Relaxed crystal structures

TlPb6Bi3 (R-3m), relaxed in r2SCAN+rVV10:
{"group": "R-3m", "cell": {"a": 3.481, "c": 87.536}, "sites": [["Tl", "3a", 0, 0, 0], ["Bi", "3b", 0, 0, 0.5], ["Bi", "6c", 0, 0, 0.2996], ["Pb", "6c", 0, 0, 0.1001], ["Pb", "6c", 0, 0, 0.2003], ["Pb", "6c", 0, 0, 0.4]]}

InBi3Sb6 (R-3m), relaxed in r2SCAN+rVV10:
{"group": "R-3m", "cell": {"a": 4.42, "c": 53.553}, "sites": [["In", "3a", 0, 0, 0], ["Bi", "3b", 0, 0, 0.5], ["Bi", "6c", 0, 0, 0.2032], ["Sb", "6c", 0, 0, 0.3017], ["Sb", "6c", 0, 0, 0.3968], ["Sb", "6c", 0, 0, 0.0959]]}

SnBi3Sb6 (R3m), relaxed in r2SCAN+rVV10:
{"group": "R3m", "cell": {"a": 4.346, "c": 58.706}, "sites": [["Sn", "3a", 0, 0, 0], ["Sb", "3a", 0, 0, 0.6911], ["Bi", "3a", 0, 0, 0.3989], ["Sb", "3a", 0, 0, 0.0932], ["Bi", "3a", 0, 0, 0.8013], ["Sb", "3a", 0, 0, 0.4954], ["Sb", "3a", 0, 0, 0.2003], ["Sb", "3a", 0, 0, 0.8928], ["Bi", "3a", 0, 0, 0.6012], ["Sb", "3a", 0, 0, 0.2957]]}

SnBi3Sb6 (R3m), relaxed in optB88-vdW:
{"group": "R3m", "cell": {"a": 4.403, "c": 59.429}, "sites": [["Sn", "3a", 0, 0, 0], ["Sb", "3a", 0, 0, 0.6912], ["Bi", "3a", 0, 0, 0.3988], ["Sb", "3a", 0, 0, 0.093], ["Bi", "3a", 0, 0, 0.8008], ["Sb", "3a", 0, 0, 0.4949], ["Sb", "3a", 0, 0, 0.2], ["Sb", "3a", 0, 0, 0.8924], ["Bi", "3a", 0, 0, 0.6005], ["Sb", "3a", 0, 0, 0.2948]]}

SnBi3As6 (R3m), relaxed in r2SCAN+rVV10:
{"group": "R3m", "cell": {"a": 4.035, "c": 55.262}, "sites": [["Sn", "3a", 0, 0, 0], ["As", "3a", 0, 0, 0.6907], ["Bi", "3a", 0, 0, 0.4006], ["As", "3a", 0, 0, 0.0948], ["Bi", "3a", 0, 0, 0.8048], ["As", "3a", 0, 0, 0.499], ["As", "3a", 0, 0, 0.202], ["As", "3a", 0, 0, 0.8901], ["Bi", "3a", 0, 0, 0.5999], ["As", "3a", 0, 0, 0.2944]]}

Bi3Sb6Te (R3m), relaxed in r2SCAN+rVV10:
{"group": "R3m", "cell": {"a": 4.473, "c": 55.312}, "sites": [["Te", "3a", 0, 0, 0], ["Sb", "3a", 0, 0, 0.694], ["Bi", "3a", 0, 0, 0.3981], ["Sb", "3a", 0, 0, 0.093], ["Bi", "3a", 0, 0, 0.7995], ["Sb", "3a", 0, 0, 0.4944], ["Sb", "3a", 0, 0, 0.199], ["Sb", "3a", 0, 0, 0.892], ["Bi", "3a", 0, 0, 0.5997], ["Sb", "3a", 0, 0, 0.2944]]}

Sn6Bi3Sb (R3m), relaxed in r2SCAN+rVV10:
{"group": "R3m", "cell": {"a": 4.347, "c": 54.962}, "sites": [["Sn", "3a", 0, 0, 0], ["Bi", "3a", 0, 0, 0.6993], ["Sn", "3a", 0, 0, 0.4014], ["Bi", "3a", 0, 0, 0.102], ["Sn", "3a", 0, 0, 0.8025], ["Sn", "3a", 0, 0, 0.5015], ["Bi", "3a", 0, 0, 0.2009], ["Sn", "3a", 0, 0, 0.9034], ["Sb", "3a", 0, 0, 0.6017], ["Sn", "3a", 0, 0, 0.3002]]}

PbBi3Sb6 (R3m), relaxed in r2SCAN+rVV10:
{"group": "R3m", "cell": {"a": 4.368, "c": 58.901}, "sites": [["Pb", "3a", 0, 0, 0], ["Sb", "3a", 0, 0, 0.6933], ["Bi", "3a", 0, 0, 0.3988], ["Sb", "3a", 0, 0, 0.0932], ["Bi", "3a", 0, 0, 0.8001], ["Sb", "3a", 0, 0, 0.4941], ["Sb", "3a", 0, 0, 0.1985], ["Sb", "3a", 0, 0, 0.8908], ["Bi", "3a", 0, 0, 0.599], ["Sb", "3a", 0, 0, 0.2929]]}

SnBi3Sb6 (R-3m), relaxed in r2SCAN+rVV10:
{"group": "R-3m", "cell": {"a": 4.396, "c": 117.506}, "sites": [["Sn", "6c", 0, 0, 0.0122], ["Sb", "6c", 0, 0, 0.69], ["Bi", "6c", 0, 0, 0.3781], ["Sb", "6c", 0, 0, 0.0582], ["Bi", "6c", 0, 0, 0.7453], ["Sb", "6c", 0, 0, 0.4254], ["Bi", "6c", 0, 0, 0.1124], ["Sb", "6c", 0, 0, 0.7925], ["Sb", "6c", 0, 0, 0.478], ["Sb", "6c", 0, 0, 0.1573]]}

SnBi3Sb6 (P1), relaxed in r2SCAN+rVV10:
{"group": "P1", "cell": {"a": 6.375, "b": 7.53, "c": 7.707, "alpha": 80.62, "beta": 109.1, "gamma": 113.1}, "sites": [["Sn", "1a", 0, 0, 0], ["Bi", "1a", 0.8063, 0.3964, 0.2063], ["Sb", "1a", 0.6117, 0.7967, 0.4052], ["Bi", "1a", 0.4068, 0.1997, 0.6057], ["Bi", "1a", 0.206, 0.6023, 0.8009], ["Sb", "1a", 0.844, 0.1716, 0.569], ["Sb", "1a", 0.6543, 0.5961, 0.7626], ["Sb", "1a", 0.442, 0.986, 0.9677], ["Sb", "1a", 0.2424, 0.3798, 0.1596], ["Sb", "1a", 0.0391, 0.7899, 0.3576]]}
